Relaxed structures from a DFT study of F on O's site in amorphous In-Ga oxide (In:Ga = 1:2)

They can include metastable forms and reference structures, such as a clean host or a free molecule. Learned potentials proposed many of the starting structures, and made any amorphous part.

A periodic cell (FGa48In24O107, charge +1), relaxed in r2SCAN:
180
Lattice="13.1035 0 0 0 13.1035 0 0 0 13.1035" pbc="T T T"
O 5.46 1.197 0.031
O 3.106 9.995 0.015
O 3.096 12.856 0.077
In 9.311 10.3 0.173
Ga 4.54 6.18 0.275
O 0.679 8.255 0.411
O 6.411 6.642 0.867
O 8.543 8.473 0.856
O 0.578 11.222 0.854
O 5.932 9.562 1.011
O 10.859 0.644 1.129
Ga 3.292 1.302 1.074
F 8.666 2.552 1.229
O 6.184 3.527 1.158
O 3.635 7.781 1.216
In 7.748 5.088 1.368
Ga 4.169 9.562 1.506
O 11.068 9.92 1.503
In 6.725 1.524 1.624
Ga 0.437 3.098 1.624
Ga 11.636 5.272 1.564
O 9.73 5.772 1.644
O 11.608 3.332 1.712
O 9.092 11.685 1.681
Ga 6.903 8.197 1.771
O 4.277 5.348 1.961
O 1.716 1.87 2.069
Ga 10.32 2.142 2.08
In 10.128 7.883 2.144
O 0.391 4.797 2.317
O 12.009 6.973 2.31
Ga 0.53 7.859 2.256
In 11.055 11.895 2.38
O 4.236 1.028 2.596
O 6.811 12.842 2.583
Ga 5.284 3.941 2.819
In 1.299 11.136 2.841
O 3.256 10.217 2.925
Ga 3.611 6.781 2.967
O 1.782 6.886 3.214
Ga 8.142 11.813 3.232
O 7.709 7.734 3.334
O 0.251 9.374 3.28
O 6.906 4.921 3.426
O 4.913 8.172 3.449
O 12.713 12.444 3.381
Ga 2.821 1.619 3.749
O 6.511 2.361 3.681
O 9.627 2.194 3.751
O 3.783 3.329 3.773
O 2.133 12.738 3.903
Ga 0.618 5.517 4.04
O 10.134 8.678 4.118
In 5.62 0.404 4.169
O 7.52 10.377 4.193
O 9.752 12.275 4.191
In 6.254 6.696 4.518
Ga 4.296 9.622 4.491
O 4.306 5.997 4.619
In 8.058 3.458 4.744
Ga 8.41 8.815 4.813
O 4.947 11.443 4.762
Ga 0.402 0.157 4.857
O 1.324 1.845 4.859
O 12.459 4.104 4.918
In 12.066 8.916 4.869
O 12.804 6.842 5.033
Ga 3.636 4.424 5.244
O 9.731 5.082 5.187
O 1.819 4.728 5.327
O 3.984 0.973 5.364
In 10.153 0.996 5.373
O 7.179 12.832 5.447
O 2.834 9.847 5.667
O 11.645 10.861 5.679
In 3.06 12.036 5.664
Ga 0.739 3.272 5.8
Ga 6.525 11.016 5.759
Ga 9.914 11.287 5.838
O 7.692 7.423 5.924
O 5.69 9.24 5.887
O 12.136 0.955 5.955
Ga 11.332 4.852 6.142
O 1.018 12.222 6.29
O 8.694 2.137 6.4
O 7.275 4.751 6.356
Ga 8.7 5.948 6.426
O 8.801 9.96 6.414
O 4.637 3.7 6.589
Ga 0.324 7.128 6.775
O 12.794 8.827 6.85
Ga 4.549 1.867 6.863
O 9.517 12.696 6.954
Ga 7.684 0.385 7.15
O 2.108 7.453 7.215
O 5.092 6.518 7.271
Ga 5.791 8.282 7.444
Ga 2.645 9.254 7.369
In 12.904 10.904 7.375
O 12.538 5.69 7.473
O 0.488 2.856 7.572
O 10.711 3.849 7.576
O 6.779 11.4 7.639
O 3.667 12.006 7.616
O 6.039 1.202 7.677
Ga 12.699 1.265 7.739
Ga 6.13 4.971 7.777
Ga 3.355 6.329 7.947
O 9.718 6.276 7.887
O 3.203 1.663 8.142
O 2.515 4.727 8.108
Ga 9.555 2.498 8.156
Ga 8.308 10.231 8.246
O 4.214 8.966 8.356
O 7.152 8.783 8.546
O 1.491 10.157 8.506
O 11.079 1.407 8.556
Ga 2.614 0.001 8.71
O 0.698 0.1 8.79
O 8.38 1.149 8.833
In 0.528 4.542 8.898
In 5.128 11.376 9.025
O 5.639 3.813 9.08
Ga 10.478 4.962 9.133
O 7.096 6.007 9.106
O 9.794 9.162 9.07
O 11.701 11.326 9.055
In 3.622 3.345 9.289
In 8.668 7.441 9.271
In 10.263 12.907 9.511
O 9.148 3.711 9.638
O 8.731 11.486 9.556
In 6.537 1.904 9.668
O 3.696 6.595 9.747
O 11.988 4.15 10.133
Ga 11.014 9.976 10.129
O 3.458 12.24 10.121
O 0.706 6.325 10.194
Ga 1.136 9.781 10.242
Ga 4.148 8.426 10.27
O 6.201 12.86 10.403
O 10.303 6.357 10.481
O 2.118 4.027 10.64
O 5.21 9.954 10.561
Ga 0.412 0.007 10.675
O 4.615 2.151 10.765
O 12.597 9.013 10.753
Ga 2.368 5.911 10.868
O 1.778 1.148 11.039
In 6.469 5.931 11.045
O 2.397 8.665 10.965
Ga 7.806 12.189 11.003
O 11.812 0.359 11.144
O 7.919 7.656 11.316
O 0.976 11.367 11.261
Ga 8.792 3.489 11.449
In 12.218 6.893 11.385
O 9.15 0.251 11.46
O 7.132 2.772 11.519
In 4.404 0.218 11.571
O 5.13 7.559 11.722
O 10.79 10.677 11.84
Ga 1.934 2.705 11.938
Ga 11.954 3.713 11.936
In 6.462 9.163 12.026
O 5.095 4.851 12.099
O 10.371 2.746 12.167
Ga 9.37 6.82 12.189
O 7.647 10.825 12.18
O 8.382 5.162 12.303
Ga 10.585 0.86 12.411
Ga 5.326 3.011 12.425
O 2.722 6.336 12.567
O 10.813 7.849 12.69
O 0.327 2.959 12.821
O 11.941 5.322 12.807
Ga 2.017 11.45 12.832
Ga 2.43 8.187 12.854
In 12.373 9.788 12.972
O 3.361 2.792 13.084

A periodic cell (FGa48In24O107, charge +1), relaxed in HSE06:
180
Lattice="13.1035 0 0 0 13.1035 0 0 0 13.1035" pbc="T T T"
O 5.501 1.215 0.031
O 3.124 9.996 0.017
O 3.109 12.869 0.067
In 9.315 10.309 0.171
Ga 4.536 6.181 0.282
O 0.69 8.274 0.419
O 0.609 11.216 0.849
O 6.424 6.645 0.856
O 8.574 8.487 0.861
O 5.932 9.556 0.988
O 10.848 0.631 1.122
Ga 3.27 1.302 1.088
F 8.668 2.491 1.219
O 6.213 3.539 1.176
O 3.638 7.779 1.208
In 7.752 5.108 1.383
Ga 4.175 9.551 1.515
O 11.079 9.939 1.494
In 6.719 1.532 1.644
Ga 0.427 3.099 1.618
Ga 11.624 5.266 1.562
O 11.602 3.32 1.702
O 9.726 5.769 1.68
Ga 6.927 8.207 1.732
O 9.085 11.659 1.696
O 4.291 5.359 1.966
O 1.707 1.876 2.074
Ga 10.319 2.131 2.078
In 10.148 7.887 2.129
O 0.364 4.788 2.324
O 12.01 6.974 2.287
Ga 0.529 7.856 2.257
In 11.042 11.897 2.383
O 4.22 1.009 2.602
O 6.817 12.859 2.607
Ga 5.299 3.957 2.823
In 1.293 11.128 2.841
O 3.252 10.229 2.916
Ga 3.605 6.783 2.967
O 1.779 6.869 3.194
Ga 8.137 11.814 3.24
O 7.67 7.776 3.324
O 0.254 9.368 3.285
O 6.911 4.935 3.439
O 4.87 8.184 3.448
O 12.701 12.428 3.381
O 6.517 2.364 3.691
Ga 2.823 1.616 3.758
O 9.637 2.202 3.751
O 3.798 3.324 3.757
O 2.116 12.717 3.92
Ga 0.617 5.509 4.036
O 10.131 8.663 4.101
In 5.611 0.402 4.177
O 7.534 10.399 4.234
O 9.746 12.287 4.188
In 6.243 6.734 4.493
Ga 4.272 9.63 4.494
O 4.321 5.994 4.611
In 8.057 3.466 4.749
Ga 8.414 8.817 4.813
O 4.927 11.44 4.78
Ga 0.397 0.143 4.856
O 1.326 1.831 4.862
O 12.467 4.102 4.928
In 12.053 8.917 4.855
O 12.812 6.845 5.011
Ga 3.644 4.42 5.224
O 9.732 5.059 5.203
O 1.826 4.711 5.304
O 3.982 0.968 5.368
In 10.168 1.005 5.358
O 7.141 12.835 5.476
O 2.826 9.855 5.68
O 11.617 10.844 5.684
In 3.043 12.037 5.683
Ga 0.747 3.264 5.795
Ga 6.497 11.014 5.774
Ga 9.893 11.297 5.839
O 7.706 7.401 5.884
O 5.677 9.21 5.866
O 12.137 0.961 5.95
Ga 11.333 4.831 6.147
O 0.993 12.208 6.295
O 8.709 2.144 6.39
O 7.295 4.729 6.396
Ga 8.7 5.94 6.423
O 8.822 9.947 6.429
O 4.615 3.692 6.571
Ga 0.322 7.123 6.749
O 12.794 8.82 6.818
Ga 4.547 1.873 6.864
O 9.505 12.725 6.923
Ga 7.708 0.481 7.108
O 2.101 7.437 7.202
O 5.096 6.511 7.3
Ga 5.762 8.292 7.443
Ga 2.622 9.238 7.369
In 12.887 10.881 7.362
O 12.539 5.692 7.46
O 0.481 2.862 7.566
O 10.72 3.846 7.588
O 6.721 11.305 7.646
O 3.637 12.016 7.633
O 6.038 1.2 7.676
Ga 12.702 1.267 7.735
Ga 6.152 4.985 7.807
O 9.704 6.268 7.894
Ga 3.353 6.33 7.955
O 2.507 4.734 8.131
O 3.212 1.674 8.153
Ga 9.575 2.501 8.175
Ga 8.282 10.209 8.244
O 4.185 8.94 8.348
O 7.156 8.733 8.523
O 1.46 10.128 8.503
O 11.081 1.385 8.553
Ga 2.613 0.025 8.731
O 0.703 0.12 8.799
O 8.375 1.181 8.821
In 0.524 4.553 8.888
O 5.623 3.785 9.045
O 11.689 11.304 9.041
In 5.117 11.41 9.029
Ga 10.483 4.968 9.135
O 9.761 9.157 9.117
O 7.105 5.973 9.165
In 3.621 3.349 9.292
In 8.659 7.425 9.274
O 8.717 11.507 9.512
In 10.273 12.891 9.507
O 9.174 3.714 9.649
In 6.534 1.91 9.661
O 3.674 6.604 9.752
O 11.999 4.155 10.129
Ga 11.016 9.962 10.135
O 3.483 12.285 10.133
O 0.696 6.314 10.216
Ga 1.131 9.784 10.247
Ga 4.139 8.426 10.263
O 6.208 12.87 10.41
O 10.313 6.362 10.478
O 5.21 9.952 10.524
O 2.136 4.03 10.649
Ga 0.417 0.012 10.681
O 4.627 2.164 10.773
O 12.6 9.013 10.764
Ga 2.362 5.908 10.872
O 1.765 1.161 11.047
O 2.399 8.681 10.971
Ga 7.814 12.187 10.979
O 11.815 0.338 11.147
In 6.489 5.959 11.098
O 7.922 7.662 11.326
O 0.999 11.374 11.257
O 9.17 0.23 11.438
In 12.216 6.891 11.393
O 7.139 2.793 11.496
Ga 8.8 3.5 11.45
In 4.429 0.246 11.587
O 5.139 7.576 11.708
O 10.796 10.655 11.847
Ga 1.944 2.712 11.942
Ga 11.957 3.715 11.93
In 6.448 9.188 11.999
O 5.117 4.859 12.119
O 10.379 2.74 12.153
Ga 9.38 6.824 12.172
O 7.668 10.815 12.15
O 8.405 5.169 12.318
Ga 10.586 0.858 12.402
Ga 5.35 3.017 12.425
O 2.733 6.348 12.561
O 10.82 7.832 12.693
O 0.336 2.978 12.818
O 11.927 5.317 12.805
Ga 2.043 11.45 12.827
Ga 2.435 8.196 12.854
In 12.386 9.8 12.981
O 3.371 2.772 13.087

A periodic cell (FGa48In24O107, charge -1), relaxed in r2SCAN:
180
Lattice="13.1035 0 0 0 13.1035 0 0 0 13.1035" pbc="T T T"
O 3.364 2.734 0.017
O 3.074 9.983 0.027
O 5.593 1.138 0.054
O 3.066 12.863 0.092
In 9.301 10.448 0.159
Ga 4.528 6.151 0.304
O 0.665 8.231 0.415
O 6.396 6.744 0.862
O 0.557 11.201 0.862
O 8.495 8.712 0.96
O 5.88 9.605 1.024
O 10.994 0.71 1.092
Ga 3.158 1.289 1.134
In 7.368 1.41 1.223
O 6.28 3.45 1.186
O 9.654 6.134 1.171
O 3.604 7.76 1.221
In 7.65 5.16 1.388
Ga 11.567 5.288 1.496
Ga 4.128 9.543 1.523
O 11.045 10.017 1.52
Ga 0.217 3.017 1.633
O 11.403 3.361 1.629
O 9.075 11.84 1.653
Ga 6.877 8.282 1.835
Ga 9.937 2.196 1.933
O 4.319 5.315 1.982
O 1.573 1.859 2.092
In 10.139 8.053 2.115
Ga 0.499 7.802 2.249
O 0.267 4.736 2.315
O 11.94 6.961 2.298
In 11.044 12.038 2.345
F 8.969 3.974 2.472
O 6.828 12.92 2.547
O 4.097 0.992 2.63
Ga 5.372 3.797 2.856
O 3.2 10.185 2.936
In 1.256 11.101 2.862
Ga 3.599 6.734 2.963
O 1.75 6.799 3.162
Ga 8.12 11.868 3.235
O 0.229 9.314 3.278
O 7.68 7.753 3.375
O 4.898 8.182 3.413
O 12.694 12.384 3.444
O 6.782 5.017 3.483
Ga 2.785 1.632 3.792
O 9.685 2.063 3.776
O 6.48 2.471 3.835
O 3.746 3.336 3.752
O 2.097 12.699 3.933
Ga 0.579 5.453 4.018
In 5.648 0.533 4.051
O 10.124 8.672 4.14
O 7.541 10.408 4.22
O 9.757 12.219 4.194
Ga 4.285 9.614 4.487
In 8.159 3.502 4.633
In 6.188 6.729 4.558
O 4.196 6.09 4.691
O 4.935 11.425 4.722
Ga 8.391 8.811 4.839
Ga 0.418 0.108 4.893
O 1.325 1.815 4.921
O 12.444 4.061 4.939
In 12.054 8.898 4.883
O 12.8 6.807 5.018
Ga 3.628 4.439 5.213
O 9.759 5.157 5.207
O 1.795 4.71 5.322
O 4.009 0.962 5.358
In 10.209 0.957 5.372
O 7.133 12.86 5.44
O 2.842 9.838 5.68
O 11.648 10.829 5.719
Ga 6.486 11.053 5.74
In 3.1 12.042 5.667
Ga 0.735 3.259 5.83
Ga 9.909 11.259 5.833
O 5.692 9.2 5.861
O 12.174 0.902 6.003
O 7.671 7.412 5.962
Ga 11.349 4.879 6.148
O 1.053 12.183 6.324
O 8.745 2.14 6.394
O 7.356 4.7 6.448
O 8.854 9.902 6.441
Ga 8.708 5.957 6.48
O 4.605 3.721 6.573
Ga 0.388 7.102 6.736
Ga 4.568 1.896 6.834
O 12.855 8.8 6.831
O 9.51 12.683 6.936
Ga 7.721 0.508 7.067
O 2.162 7.428 7.204
O 5.148 6.505 7.3
Ga 5.84 8.281 7.442
Ga 2.682 9.238 7.379
In 12.928 10.876 7.387
O 12.582 5.692 7.46
O 0.502 2.847 7.602
O 10.726 3.88 7.581
O 6.736 11.284 7.622
O 3.673 11.984 7.639
O 6.056 1.225 7.656
Ga 12.725 1.247 7.768
Ga 6.206 4.981 7.841
Ga 3.402 6.293 7.94
O 9.724 6.306 7.95
O 3.238 1.657 8.143
Ga 9.569 2.515 8.134
O 2.526 4.715 8.143
Ga 8.302 10.196 8.241
O 4.252 8.964 8.366
O 11.088 1.417 8.543
O 1.518 10.131 8.514
O 7.181 8.735 8.591
Ga 2.653 0.003 8.734
O 0.733 0.094 8.806
O 8.393 1.156 8.817
In 0.534 4.543 8.907
In 5.134 11.346 9.043
O 11.701 11.334 9.037
O 5.635 3.793 9.076
O 9.806 9.151 9.124
Ga 10.469 4.965 9.155
O 7.122 5.995 9.203
In 3.626 3.32 9.33
In 8.696 7.429 9.409
O 8.731 11.48 9.521
In 10.253 12.915 9.478
O 9.138 3.708 9.612
In 6.524 1.883 9.657
O 3.7 6.593 9.744
O 11.987 4.139 10.119
Ga 11.024 10.005 10.147
O 0.709 6.331 10.187
O 3.495 12.265 10.159
Ga 4.183 8.407 10.282
Ga 1.169 9.795 10.256
O 6.206 12.854 10.365
O 10.297 6.309 10.563
O 5.234 9.935 10.595
Ga 0.423 0.023 10.684
O 2.118 4.029 10.672
O 12.621 9.047 10.729
O 4.623 2.145 10.806
Ga 2.372 5.913 10.859
O 1.766 1.183 11.046
O 2.417 8.656 10.97
Ga 7.806 12.193 10.958
O 11.816 0.386 11.101
In 6.522 5.91 11.152
In 12.214 6.937 11.35
O 0.999 11.385 11.259
O 9.172 0.22 11.449
Ga 8.768 3.471 11.416
O 7.147 2.688 11.512
O 7.989 7.637 11.466
In 4.461 0.216 11.641
O 5.148 7.539 11.723
O 10.813 10.753 11.839
Ga 11.927 3.719 11.922
Ga 1.923 2.718 11.983
O 10.347 2.744 12.129
In 6.493 9.134 12.08
O 5.111 4.81 12.162
O 7.618 10.854 12.155
O 8.303 5.091 12.269
Ga 10.608 0.854 12.405
Ga 9.437 6.751 12.399
Ga 5.375 2.958 12.526
O 2.721 6.323 12.562
O 10.873 7.992 12.618
O 0.28 2.953 12.819
O 11.944 5.351 12.761
Ga 2.416 8.172 12.858
Ga 2 11.448 12.852
In 12.331 9.759 12.985

A periodic cell (FGa48In24O107, charge -1), relaxed in HSE06:
180
Lattice="13.1035 0 0 0 13.1035 0 0 0 13.1035" pbc="T T T"
O 5.623 1.148 0.043
O 3.371 2.713 0.018
O 3.103 9.977 0.032
O 3.079 12.867 0.081
In 9.305 10.453 0.152
Ga 4.516 6.137 0.321
O 0.684 8.248 0.427
O 6.412 6.723 0.843
O 8.542 8.708 0.947
O 0.588 11.186 0.853
O 5.889 9.582 1.003
O 10.967 0.694 1.087
Ga 3.149 1.281 1.143
In 7.378 1.417 1.215
O 6.292 3.452 1.201
O 9.66 6.144 1.18
O 3.613 7.746 1.214
In 7.661 5.152 1.396
Ga 11.57 5.286 1.489
Ga 4.143 9.518 1.537
O 11.059 10.031 1.511
Ga 0.222 3.022 1.623
O 11.409 3.354 1.621
O 9.069 11.805 1.667
Ga 6.919 8.269 1.774
Ga 9.944 2.197 1.939
O 4.328 5.319 1.998
O 1.57 1.861 2.089
In 10.176 8.064 2.099
O 0.253 4.731 2.32
O 11.952 6.961 2.282
Ga 0.507 7.802 2.252
In 11.033 12.038 2.347
F 8.982 3.979 2.472
O 4.082 0.962 2.638
O 6.845 12.958 2.571
Ga 5.389 3.809 2.868
O 3.198 10.19 2.925
In 1.254 11.093 2.856
Ga 3.595 6.731 2.976
O 1.751 6.787 3.151
Ga 8.118 11.879 3.244
O 0.233 9.31 3.284
O 7.641 7.799 3.358
O 4.847 8.185 3.42
O 12.686 12.371 3.435
O 6.799 5.033 3.486
O 3.757 3.322 3.738
Ga 2.786 1.623 3.799
O 9.682 2.071 3.779
O 6.476 2.495 3.875
O 2.079 12.674 3.947
Ga 0.576 5.449 4.015
In 5.647 0.557 4.059
O 10.123 8.662 4.12
O 9.755 12.234 4.191
O 7.555 10.435 4.252
In 6.185 6.758 4.531
Ga 4.262 9.617 4.493
In 8.159 3.511 4.649
O 4.217 6.071 4.689
O 4.917 11.416 4.739
Ga 8.393 8.818 4.829
Ga 0.408 0.092 4.89
O 1.321 1.799 4.915
O 12.447 4.062 4.948
In 12.045 8.901 4.872
O 12.809 6.814 4.999
Ga 3.63 4.424 5.197
O 9.757 5.134 5.228
O 1.797 4.69 5.296
O 4.004 0.951 5.361
In 10.211 0.967 5.366
O 7.098 12.869 5.462
O 2.832 9.844 5.691
O 11.623 10.815 5.721
Ga 6.465 11.055 5.746
In 3.085 12.04 5.679
Ga 0.738 3.248 5.817
O 5.683 9.174 5.846
Ga 9.892 11.269 5.83
O 7.691 7.399 5.914
O 12.168 0.906 5.995
Ga 11.347 4.855 6.158
O 1.028 12.174 6.33
O 8.758 2.156 6.392
O 8.866 9.897 6.447
O 7.363 4.704 6.49
Ga 8.708 5.96 6.48
O 4.561 3.699 6.566
Ga 0.382 7.1 6.715
Ga 4.559 1.89 6.838
O 12.849 8.795 6.805
O 9.493 12.706 6.907
Ga 7.724 0.557 7.05
O 2.152 7.416 7.192
O 5.152 6.504 7.338
O 12.579 5.696 7.447
Ga 5.809 8.297 7.446
Ga 2.657 9.225 7.377
In 12.911 10.857 7.374
O 0.489 2.852 7.59
O 10.732 3.878 7.599
O 6.692 11.216 7.623
O 3.647 11.995 7.649
O 6.048 1.219 7.661
Ga 12.723 1.248 7.761
Ga 6.237 5.013 7.892
Ga 3.398 6.297 7.948
O 9.706 6.301 7.964
Ga 9.578 2.515 8.147
O 3.238 1.664 8.156
O 2.513 4.726 8.164
Ga 8.287 10.175 8.236
O 4.223 8.944 8.357
O 11.085 1.396 8.537
O 1.488 10.107 8.51
O 7.187 8.696 8.567
Ga 2.645 0.021 8.747
O 0.732 0.114 8.815
O 8.384 1.176 8.808
In 0.525 4.551 8.893
O 5.624 3.774 9.044
O 11.688 11.315 9.024
In 5.124 11.386 9.041
Ga 10.466 4.97 9.162
O 9.78 9.149 9.161
In 3.628 3.327 9.321
O 7.131 5.976 9.276
In 8.691 7.42 9.425
O 8.716 11.496 9.481
In 10.259 12.902 9.475
O 9.155 3.706 9.624
In 6.521 1.894 9.653
O 3.676 6.603 9.748
O 11.995 4.149 10.116
O 0.7 6.317 10.205
Ga 11.028 9.992 10.15
O 3.512 12.303 10.162
Ga 4.172 8.411 10.272
Ga 1.163 9.796 10.258
O 6.208 12.865 10.369
O 10.3 6.314 10.57
O 5.231 9.943 10.551
Ga 0.426 0.022 10.691
O 2.137 4.026 10.676
O 12.623 9.045 10.733
O 4.631 2.162 10.807
Ga 2.367 5.905 10.86
Ga 7.81 12.193 10.934
O 2.418 8.672 10.975
O 11.817 0.365 11.106
O 1.754 1.186 11.059
In 6.543 5.948 11.223
In 12.21 6.929 11.348
O 1.023 11.388 11.255
O 9.186 0.202 11.429
Ga 8.772 3.482 11.42
O 7.151 2.704 11.498
O 7.997 7.652 11.486
In 4.468 0.246 11.643
O 5.159 7.566 11.703
O 10.817 10.727 11.844
Ga 11.932 3.72 11.917
Ga 1.934 2.72 11.983
In 6.473 9.168 12.042
O 10.355 2.741 12.117
O 7.636 10.849 12.129
O 5.128 4.819 12.182
O 8.321 5.095 12.286
Ga 10.605 0.855 12.396
Ga 9.446 6.764 12.415
Ga 5.389 2.964 12.525
O 2.731 6.331 12.554
O 10.901 7.979 12.626
O 0.291 2.97 12.814
O 11.938 5.347 12.758
Ga 2.03 11.437 12.848
Ga 2.428 8.177 12.857
In 12.342 9.756 12.99
